Relaxed surfaces of FeIr2Ni (I-4m2)

Miller indices refer to the conventional cell with roughly a = 3.7 Å, c = 7.4 Å. A slab's termination, or an adsorbate's site, needn't be the most stable one. Unless it was free, the lattice is the bulk crystal's, which may come from another functional.

A (112) slab (5 Fe, 10 Ir and 5 Ni atoms, net moment 20.5 μB), relaxed in r2SCAN:
20
Lattice="4.5843 0 0 0 5.2327 0 0 0 22.9136" pbc="T T F"
Fe 1.536 2.584 7.132
Ni 3.83 1.306 7.225
Ir 3.804 3.98 7.23
Ir 1.505 5.197 7.206
Fe 0.006 0.003 9.311
Ir 2.291 1.324 9.299
Ir 0.007 2.613 9.283
Ni 2.299 3.919 9.34
Ir 3.091 0.01 11.457
Ni 0.799 1.311 11.457
Fe 3.091 2.611 11.457
Ir 0.799 3.925 11.457
Fe 1.592 0.003 13.602
Ir 3.891 1.324 13.615
Ir 1.591 2.613 13.631
Ni 3.883 3.919 13.574
Ni 2.352 1.306 15.688
Ir 2.378 3.98 15.684
Ir 0.093 5.197 15.707
Fe 0.062 2.584 15.782

A (101) slab (4 Fe, 8 Ir and 4 Ni atoms, net moment 16.9 μB), relaxed in r2SCAN with the first 6 atoms held:
16
Lattice="3.7001 0 0 -1.85 4.1945 0 0 0 26.7727" pbc="T T F"
Ir 1.85 0.057 11.311
Ir 0 1.746 12.141
Ni 1.85 3.436 12.971
Fe 1.85 0.93 13.801
Ir 0 2.62 14.632
Ir 0 0.114 15.462
Fe 0 0.145 7.312
Ir 1.85 1.703 8.085
Ir 0 3.398 8.733
Ni 0 0.893 9.678
Fe 1.85 2.57 10.497
Ni 1.85 1.765 16.25
Fe 0 3.439 17.102
Ir 0 1.004 17.993
Ir 1.85 2.694 18.665
Ni 1.85 0.147 19.406

A (213) slab (8 Fe, 16 Ir and 8 Ni atoms, net moment 34.4 μB), relaxed in r2SCAN with the first 12 atoms held:
32
Lattice="4.5843 0 0 1.4932 8.1378 0 0 0 25.0263" pbc="T T F"
Ir 3.091 4.48 10.614
Ni 5.383 5.742 10.959
Fe 3.091 7.003 11.304
Ir 3.89 0.127 11.65
Ir 1.598 1.389 11.995
Ni 3.89 2.651 12.34
Fe 1.598 3.913 12.686
Ir 3.89 5.174 13.031
Ir 1.598 6.436 13.377
Ni 3.89 7.698 13.722
Fe 4.689 0.822 14.067
Ir 2.397 2.084 14.413
Fe 0.136 0.077 7.305
Ir 2.313 1.366 7.643
Ir 4.598 2.525 7.916
Ni 2.328 3.802 8.266
Fe 4.599 5.042 8.516
Ir 2.264 6.315 8.913
Ir 4.575 7.523 9.115
Ni 0.806 0.688 9.619
Fe 3.092 1.956 9.948
Ir 0.803 3.244 10.282
Ir 4.678 3.313 14.754
Ni 2.373 4.597 15.065
Fe 4.663 5.863 15.425
Ir 2.41 7.178 15.871
Ir 3.221 0.251 16.118
Ni 0.874 1.515 16.421
Fe 3.151 2.727 16.833
Ir 0.876 4.043 17.096
Ir 3.162 5.21 17.391
Ni 5.448 6.472 17.679

A (111) slab (18 Fe, 36 Ir and 18 Ni atoms, net moment 77.3 μB), relaxed in r2SCAN:
72
Lattice="5.2327 0 0 0 15.9409 0 0 0 25.4412" pbc="T T F"
Ir 1.337 5.653 7.299
Ni 3.962 5.681 7.281
Fe 2.663 3.536 7.78
Fe 5.194 11.447 7.805
Ir 0.029 3.55 7.874
Ir 2.587 11.434 7.941
Ni 1.285 9.331 8.449
Ir 1.253 1.381 8.481
Ni 3.936 1.401 8.457
Ir 3.868 9.305 8.473
Fe 0.007 7.141 8.941
Ir 2.622 7.123 8.918
Fe 2.665 15.144 8.961
Ir 0.044 15.11 9.057
Ir 1.29 12.947 9.488
Ni 3.931 12.924 9.556
Ni 1.317 4.915 9.703
Ir 3.915 4.915 9.67
Ir 0 10.683 10.217
Ir 2.627 2.702 10.255
Fe 5.232 2.699 10.285
Fe 2.605 10.652 10.279
Ni 1.314 0.495 10.886
Ir 3.906 0.48 10.853
Ir 1.297 8.434 10.881
Ni 3.928 8.461 10.912
Ir 2.617 14.204 11.445
Fe 2.619 6.27 11.47
Ir 5.229 6.251 11.5
Fe 5.23 14.212 11.457
Ir 1.308 4.053 12.131
Ni 3.92 4.051 12.132
Ni 1.305 12.025 12.072
Ir 3.92 12.011 12.088
Fe 2.615 1.838 12.721
Ir 5.228 1.838 12.721
Fe 0.007 9.809 12.721
Ir 2.608 9.809 12.721
Ir 1.308 15.564 13.31
Ni 3.92 15.566 13.309
Ni 1.305 7.592 13.37
Ir 3.92 7.607 13.353
Ir 5.229 13.366 13.942
Ir 2.617 5.414 13.996
Fe 5.23 5.405 13.984
Fe 2.619 13.347 13.971
Ni 3.928 11.157 14.529
Ni 1.314 3.182 14.555
Ir 3.906 3.196 14.588
Ir 1.297 11.183 14.56
Ir 2.627 0.974 15.186
Fe 5.232 0.977 15.156
Ir 0 8.935 15.224
Fe 2.605 8.966 15.162
Ni 1.317 14.702 15.738
Ir 3.915 14.703 15.771
Ni 3.931 6.694 15.885
Ir 1.29 6.67 15.953
Ir 0.044 4.507 16.384
Fe 2.665 4.473 16.481
Fe 0.007 12.476 16.501
Ir 2.622 12.494 16.523
Ir 1.253 2.295 16.96
Ni 3.936 2.276 16.985
Ni 1.285 10.287 16.992
Ir 3.868 10.312 16.969
Ir 2.587 8.183 17.5
Ir 0.029 0.126 17.567
Fe 5.194 8.17 17.636
Fe 2.663 0.14 17.661
Ir 1.337 13.964 18.142
Ni 3.962 13.937 18.16
